Relaxed structures: P63mc ZnO(11-20) on P42/nmc ZrO2(100)

2 cells of ZnO(11-20) on 3 of ZrO2(100), with [0001] along [001]; the film is strained by +0.0% and −3.6% in the plane and +2.4% along its normal. The learned potential PET-MAD placed the film on the substrate, for up to three pairs of terminations. DFT then relaxed up to 6 Å on each side of the interface, with the rest of the substrate held and the rest of the film rigid, and the same atoms of each slab alone.

The interface (122 O, 56 Zn and 33 Zr atoms), relaxed in r2SCAN+rVV10:
211
Lattice="0 5.2012 0 -10.7875 0 0 0 0 56" pbc="T T F"
O -8.991 0.977 7.241
O -5.395 0.977 7.241
O -1.799 0.977 7.241
O -8.99 3.428 7.296
O -5.395 3.428 7.296
O -1.799 3.428 7.296
Zr -7.192 2.107 7.58
Zr -3.596 2.107 7.58
Zr 0 2.107 7.58
Zr -8.989 4.759 8.846
Zr -5.393 4.759 8.846
Zr -1.797 4.759 8.846
O -10.786 0.749 9.1
O -7.19 0.749 9.1
O -3.594 0.749 9.1
O -7.193 3.389 9.133
O -3.597 3.389 9.133
O -0.001 3.389 9.133
O -8.992 4.185 10.91
O -5.396 4.185 10.91
O -1.8 4.185 10.91
O -8.989 1.598 11.064
O -5.393 1.598 11.064
O -1.797 1.598 11.064
Zr -10.785 2.546 11.067
Zr -7.189 2.546 11.067
Zr -3.593 2.546 11.067
Zr -8.99 0 12.752
Zr -5.394 0 12.752
Zr -1.798 0 12.752
O -7.192 1.041 12.752
O -3.596 1.041 12.752
O 0 1.041 12.752
O -7.192 3.642 12.752
O -3.596 3.642 12.752
O 0 3.642 12.752
O -8.99 1.559 14.55
O -5.394 1.559 14.55
O -1.798 1.559 14.55
Zr -7.192 2.601 14.55
Zr -3.596 2.601 14.55
Zr 0 2.601 14.55
O -8.99 4.16 14.55
O -5.394 4.16 14.55
O -1.798 4.16 14.55
Zr -8.99 0 16.348
Zr -5.394 0 16.348
Zr -1.798 0 16.348
O -7.192 1.041 16.348
O -3.596 1.041 16.348
O 0 1.041 16.348
O -7.192 3.642 16.348
O -3.596 3.642 16.348
O 0 3.642 16.348
O -8.99 1.559 18.146
O -5.394 1.559 18.146
O -1.798 1.559 18.146
Zr -7.192 2.601 18.146
Zr -3.596 2.601 18.146
Zr 0 2.601 18.146
O -8.99 4.16 18.146
O -5.394 4.16 18.146
O -1.798 4.16 18.146
Zr -8.99 0 19.944
Zr -5.394 0 19.944
Zr -1.798 0 19.944
O -7.192 1.041 19.944
O -3.596 1.041 19.944
O 0 1.041 19.944
O -7.192 3.642 19.944
O -3.596 3.642 19.944
O 0 3.642 19.944
O -1.771 1.577 21.646
O -5.373 1.593 21.706
Zr -10.783 2.599 21.687
Zr -7.215 2.594 21.734
Zr -3.565 2.553 21.684
O -8.944 4.165 21.712
O -9.024 1.521 21.833
O -5.5 4.177 21.771
O -1.77 4.166 21.761
O -7.134 0.994 23.452
O -3.5 1.056 23.475
O -10.647 3.574 23.474
O -3.614 3.688 23.468
O -7.408 3.653 23.642
Zr -9.034 5.113 23.639
Zr -5.33 5.164 23.617
O -0.1 0.984 23.674
Zr -1.807 5.01 23.663
O -5.299 1.367 25.217
Zr -6.996 2.425 25.167
Zr -3.559 2.562 25.169
O -1.719 3.696 25.202
O -8.838 1.377 25.252
Zr -0.084 2.34 25.264
O -5.356 3.896 25.319
O -1.999 1.167 25.61
O -9.712 3.99 25.712
O -7.425 2.975 27.085
O -10.541 1.337 27.244
O -3.377 3.032 27.247
Zn -10.614 4.597 27.235
Zn -2.994 1.054 27.389
Zn -8.617 1.451 27.354
Zn -5.22 3.87 27.375
O -4.728 0.433 27.749
O -0.46 3.636 28.764
Zn -2.47 3.93 28.782
O -7.751 0.637 28.87
Zn -7.599 3.892 28.868
Zn -5.82 1.308 28.988
Zn -0.484 1.677 29.028
O -2.152 0.693 29.067
O -5.803 3.227 29.161
Zn -8.504 1.404 30.543
O -8.584 3.375 30.483
Zn -10.416 4.123 30.513
O -10.383 0.879 30.555
Zn -3.168 1.361 30.6
O -3.062 3.33 30.554
O -4.992 0.721 30.707
Zn -4.922 3.982 30.676
O -7.733 0.761 32.206
O -2.268 0.778 32.25
Zn -0.433 1.451 32.236
O -0.392 3.421 32.178
Zn -7.72 3.992 32.171
Zn -2.265 4.017 32.214
Zn -5.879 1.413 32.266
O -5.872 3.366 32.276
O -10.386 0.785 33.874
O -4.993 0.785 33.874
Zn -8.532 1.416 33.874
Zn -3.138 1.416 33.874
O -8.514 3.387 33.873
O -3.12 3.387 33.873
Zn -10.373 4.016 33.873
Zn -4.98 4.016 33.873
O -7.69 0.785 35.528
O -2.296 0.785 35.528
Zn -5.835 1.416 35.528
Zn -0.441 1.416 35.528
O -5.817 3.387 35.527
O -0.424 3.387 35.527
Zn -7.677 4.016 35.528
Zn -2.283 4.016 35.528
O -10.386 0.785 37.182
O -4.993 0.785 37.182
Zn -8.532 1.416 37.183
Zn -3.138 1.416 37.183
O -8.514 3.387 37.181
O -3.12 3.387 37.181
Zn -10.373 4.016 37.182
Zn -4.98 4.016 37.182
O -7.69 0.785 38.836
O -2.296 0.785 38.836
Zn -5.835 1.416 38.837
Zn -0.441 1.416 38.837
O -5.817 3.387 38.836
O -0.424 3.387 38.836
Zn -7.677 4.016 38.836
Zn -2.283 4.016 38.836
O -10.386 0.785 40.49
O -4.993 0.785 40.49
Zn -8.532 1.416 40.491
Zn -3.138 1.416 40.491
O -8.514 3.387 40.49
O -3.12 3.387 40.49
Zn -10.373 4.016 40.49
Zn -4.98 4.016 40.49
O -7.69 0.785 42.145
O -2.296 0.785 42.145
Zn -5.835 1.416 42.145
Zn -0.441 1.416 42.145
O -5.817 3.387 42.144
O -0.424 3.387 42.144
Zn -7.677 4.016 42.144
Zn -2.283 4.016 42.144
O -10.386 0.785 43.799
O -4.993 0.785 43.799
Zn -8.532 1.416 43.799
Zn -3.138 1.416 43.799
O -8.514 3.387 43.798
O -3.12 3.387 43.798
Zn -10.373 4.016 43.799
Zn -4.98 4.016 43.799
Zn -5.854 1.427 45.429
Zn -0.46 1.427 45.429
Zn -7.655 4.029 45.428
Zn -2.261 4.029 45.428
O -7.71 0.794 45.46
O -2.317 0.794 45.46
O -5.798 3.393 45.459
O -0.405 3.393 45.459
O -10.421 0.778 47.092
O -5.027 0.778 47.092
Zn -8.58 1.418 47.139
Zn -3.186 1.418 47.139
O -8.483 3.378 47.09
O -3.089 3.378 47.09
Zn -10.323 4.019 47.139
Zn -4.93 4.019 47.139
Zn -6.062 1.572 48.528
Zn -0.669 1.572 48.528
Zn -7.446 4.173 48.523
Zn -2.052 4.173 48.523
O -7.744 0.787 48.767
O -2.35 0.787 48.767
O -5.765 3.386 48.767
O -0.371 3.386 48.767

The strained slab of P63mc ZnO(11-20) alone (56 O and 56 Zn atoms), relaxed in r2SCAN+rVV10:
112
Lattice="0 5.2012 0 -10.7875 0 0 0 0 34.56" pbc="T T F"
O -10.438 0.783 6.526
O -5.046 0.783 6.525
O -8.458 3.383 6.525
O -3.065 3.382 6.525
Zn -8.756 1.568 6.766
Zn -3.363 1.567 6.767
Zn -10.139 4.169 6.767
Zn -4.746 4.169 6.768
O -7.72 0.773 8.202
O -2.327 0.772 8.202
Zn -5.88 1.412 8.155
Zn -0.486 1.412 8.154
O -5.783 3.373 8.202
O -0.388 3.373 8.202
Zn -7.624 4.013 8.154
Zn -2.231 4.012 8.153
O -10.405 0.785 9.831
O -5.012 0.785 9.832
O -8.491 3.386 9.832
O -3.098 3.385 9.832
Zn -8.549 1.418 9.866
Zn -3.155 1.418 9.866
Zn -10.348 4.019 9.865
Zn -4.955 4.019 9.865
O -7.691 0.776 11.498
O -2.298 0.777 11.498
Zn -5.835 1.408 11.491
Zn -0.442 1.408 11.491
O -5.812 3.377 11.497
O -0.418 3.377 11.497
Zn -7.669 4.009 11.49
Zn -2.275 4.01 11.49
O -10.384 0.78 13.142
O -4.99 0.78 13.142
Zn -8.529 1.411 13.143
Zn -3.136 1.411 13.143
O -8.512 3.382 13.141
O -3.118 3.382 13.141
Zn -10.371 4.011 13.142
Zn -4.977 4.011 13.142
O -7.687 0.78 14.796
O -2.294 0.78 14.796
Zn -5.832 1.411 14.797
Zn -0.439 1.411 14.797
O -5.815 3.382 14.796
O -0.421 3.382 14.796
Zn -7.674 4.011 14.796
Zn -2.28 4.011 14.796
O -8.512 3.382 16.45
O -3.118 3.382 16.45
O -10.384 0.78 16.451
O -4.99 0.78 16.451
Zn -8.529 1.411 16.451
Zn -3.136 1.411 16.451
Zn -10.371 4.011 16.45
Zn -4.977 4.011 16.45
O -7.687 0.78 18.105
O -2.294 0.78 18.105
Zn -5.832 1.411 18.105
Zn -0.439 1.411 18.105
O -5.815 3.382 18.104
O -0.421 3.382 18.104
Zn -7.674 4.011 18.105
Zn -2.28 4.011 18.105
O -10.384 0.78 19.759
O -4.99 0.78 19.759
Zn -8.529 1.411 19.759
Zn -3.136 1.411 19.759
O -8.512 3.382 19.758
O -3.118 3.382 19.758
Zn -10.371 4.011 19.759
Zn -4.977 4.011 19.759
O -7.687 0.78 21.413
O -2.294 0.78 21.413
Zn -5.832 1.411 21.414
Zn -0.439 1.411 21.414
O -5.815 3.382 21.412
O -0.421 3.382 21.412
Zn -7.674 4.011 21.413
Zn -2.28 4.011 21.413
O -10.384 0.78 23.067
O -4.99 0.78 23.067
Zn -8.529 1.411 23.068
Zn -3.136 1.411 23.068
O -8.512 3.382 23.066
O -3.118 3.382 23.066
Zn -10.371 4.011 23.067
Zn -4.977 4.011 23.067
O -7.708 0.789 24.729
O -2.314 0.789 24.729
Zn -5.851 1.422 24.697
Zn -0.457 1.422 24.697
O -5.796 3.388 24.728
O -0.402 3.388 24.728
Zn -7.653 4.024 24.696
Zn -2.259 4.024 24.696
O -10.419 0.773 26.36
O -5.025 0.773 26.36
Zn -8.578 1.412 26.408
Zn -3.184 1.412 26.408
O -8.48 3.373 26.358
O -3.087 3.373 26.358
Zn -10.321 4.013 26.407
Zn -4.927 4.013 26.407
Zn -6.06 1.566 27.797
Zn -0.666 1.566 27.797
Zn -7.444 4.168 27.792
Zn -2.05 4.168 27.792
O -7.742 0.781 28.035
O -2.348 0.781 28.035
O -5.763 3.381 28.035
O -0.369 3.381 28.035
